Relaxed crystal structures

Cr2MoO6 (P42/mnm), relaxed in PBE:
{"group": "P4_2/mnm", "cell": {"a": 4.622, "c": 8.747}, "sites": [["Mo", "2a", 0, 0, 0], ["Cr", "4e", 0, 0, 0.3345], ["O", "4f", 0.3024, 0.3024, 0], ["O", "8j", 0.3006, 0.3006, 0.3384]]}

LiCr2VO6 (R3), relaxed in PBE:
{"group": "R3", "cell": {"a": 4.946, "c": 13.675}, "sites": [["Cr", "3a", 0, 0, 0.153], ["V", "3a", 0, 0, 0.3508], ["Cr", "3a", 0, 0, 0.6504], ["Li", "3a", 0, 0, 0.8729], ["O", "9b", 0.282, 0.9743, 0.2471], ["O", "9b", 0.671, 0.002, 0.7388]]}

Cr2MoO6 (P312), relaxed in PBE:
{"group": "P312", "cell": {"a": 4.888, "c": 4.427}, "sites": [["Cr", "1a", 0, 0, 0], ["Cr", "1d", "1/3", "2/3", 0.5], ["Mo", "1f", "2/3", "1/3", 0.5], ["O", "6l", 0.3345, 0.0047, 0.2564]]}

CrTiO3 (R3c), relaxed in PBE:
{"group": "R3c", "cell": {"a": 5.01, "c": 13.905}, "sites": [["Cr", "6a", 0, 0, 0.152], ["Ti", "6a", 0, 0, 0.3407], ["O", "18b", 0.3135, -0.0013, 0.244]]}

LiCr2MoO6 (P1), relaxed in PBE:
{"group": "P1", "cell": {"a": 4.896, "b": 4.958, "c": 5.416, "alpha": 65.3, "beta": 64.02, "gamma": 61.11}, "sites": [["Li", "1a", 0, 0, 0], ["Cr", "1a", 0.2808, 0.3014, 0.1251], ["Cr", "1a", 0.7698, 0.7902, 0.6237], ["Mo", "1a", 0.4903, 0.5038, 0.5487], ["O", "1a", 0.07, 0.6805, 0.8357], ["O", "1a", 0.1865, 0.5771, 0.3514], ["O", "1a", 0.3979, 0.0875, 0.8354], ["O", "1a", 0.532, 0.9149, 0.3504], ["O", "1a", 0.6706, 0.4118, 0.8573], ["O", "1a", 0.8705, 0.2107, 0.3675]]}

MgCr2VO6 (R3), relaxed in PBE:
{"group": "R3", "cell": {"a": 4.99, "c": 13.768}, "sites": [["Cr", "3a", 0, 0, 0.153], ["V", "3a", 0, 0, 0.3504], ["Cr", "3a", 0, 0, 0.6542], ["Mg", "3a", 0, 0, 0.8575], ["O", "9b", 0.2883, 0.9826, 0.2509], ["O", "9b", 0.6814, 0.0014, 0.7469]]}

MgAlCr2O6 (R3), relaxed in PBE:
{"group": "R3", "cell": {"a": 4.961, "c": 13.466}, "sites": [["Cr", "3a", 0, 0, 0.154], ["Cr", "3a", 0, 0, 0.3535], ["Al", "3a", 0, 0, 0.6553], ["Mg", "3a", 0, 0, 0.8648], ["O", "9b", 0.2842, 0.9707, 0.256], ["O", "9b", 0.6835, 0.9917, 0.7499]]}

Cr2ReO6 (P42/mnm), relaxed in PBE:
{"group": "P4_2/mnm", "cell": {"a": 4.595, "c": 8.773}, "sites": [["Re", "2a", 0, 0, 0], ["Cr", "4e", 0, 0, 0.3318], ["O", "4f", 0.2974, 0.2974, 0], ["O", "8j", 0.3001, 0.3001, 0.3359]]}

Cr2NbO6 (P312), relaxed in PBE:
{"group": "P312", "cell": {"a": 4.964, "c": 4.356}, "sites": [["Cr", "1a", 0, 0, 0], ["Cr", "1d", "1/3", "2/3", 0.5], ["Nb", "1f", "2/3", "1/3", 0.5], ["O", "6l", 0.3281, 0.9953, 0.2545]]}
